Relaxed point defects in ScHf5N5 (C2/m)

Each is one defect in a periodic cell, named by the atoms that it adds and removes. Nearby atoms may have rearranged, and its site needn't be the most stable one. Unless it was free, the lattice is the bulk crystal's, which may come from another functional.

Zn in place of one Hf atom (Hf29N30Sc6Zn), relaxed in LDA:
66
Lattice="-2.9697 6.6902 -5.962 -5.9393 0 -11.924 -9.9638 0 -0.0015" pbc="T T T"
Hf -17.843 4.505 -15.925
N -12.885 4.474 -15.901
Hf -14.893 4.461 -14.905
N -11.904 2.246 -13.905
Hf -6.972 2.236 -13.891
Hf -11.944 4.505 -13.884
N -6.937 4.474 -13.907
Hf -13.876 2.23 -12.889
N -8.913 2.247 -12.909
N -13.89 4.458 -12.906
Hf -8.891 4.498 -12.871
Sc -5.944 0.002 -11.924
Sc -10.917 2.243 -11.929
N -5.941 2.215 -11.916
N -10.912 4.479 -11.93
Sc -5.936 4.451 -11.916
Hf -12.916 0.002 -10.971
N -7.962 0.001 -10.965
Hf -7.962 2.197 -10.975
Hf -12.941 4.464 -10.959
N -12.927 2.236 -10.942
N -7.941 4.447 -10.937
Hf -9.889 0.002 -9.961
Hf -14.874 2.189 -9.963
Hf -9.88 4.458 -9.955
N -4.962 0.001 -9.933
N -9.916 2.22 -9.939
N -14.913 4.448 -9.942
Zn -6.942 0.014 -8.942
Hf -11.924 2.234 -8.943
Hf -6.942 4.418 -8.942
N -8.921 0.001 -7.951
Hf -3.994 0.002 -7.923
Hf -8.974 2.19 -7.922
N -3.968 2.22 -7.945
N -8.934 4.448 -7.943
Hf -4.003 4.458 -7.929
Hf -10.931 0.002 -6.915
N -5.921 0.002 -6.918
N -10.92 2.236 -6.943
Hf -5.922 2.196 -6.909
N -5.943 4.447 -6.947
Hf -10.906 4.464 -6.927
Sc -7.94 0.002 -5.96
N -2.968 0.002 -5.955
N -7.942 2.215 -5.968
Sc -2.967 2.243 -5.955
Sc -7.947 4.451 -5.968
N -2.972 4.479 -5.954
N -9.958 0.002 -4.979
Hf -9.971 2.23 -4.996
N -4.971 2.247 -4.975
N -9.957 4.458 -4.98
Hf -4.992 4.498 -5.013
Hf -4.966 0.002 -4.95
Hf -11.912 0.002 -3.992
N -6.953 0.002 -3.979
N -11.943 2.246 -3.98
Hf -6.911 2.236 -3.993
Hf -8.954 0.002 -2.981
Hf -3.972 2.277 -2.98
Hf -5.996 0.002 -1.97
N -0.991 0.002 -1.981
N -7.95 0.002 -0.983
Hf -2.978 0.002 -1.01
N -4.975 0.002 -0.005
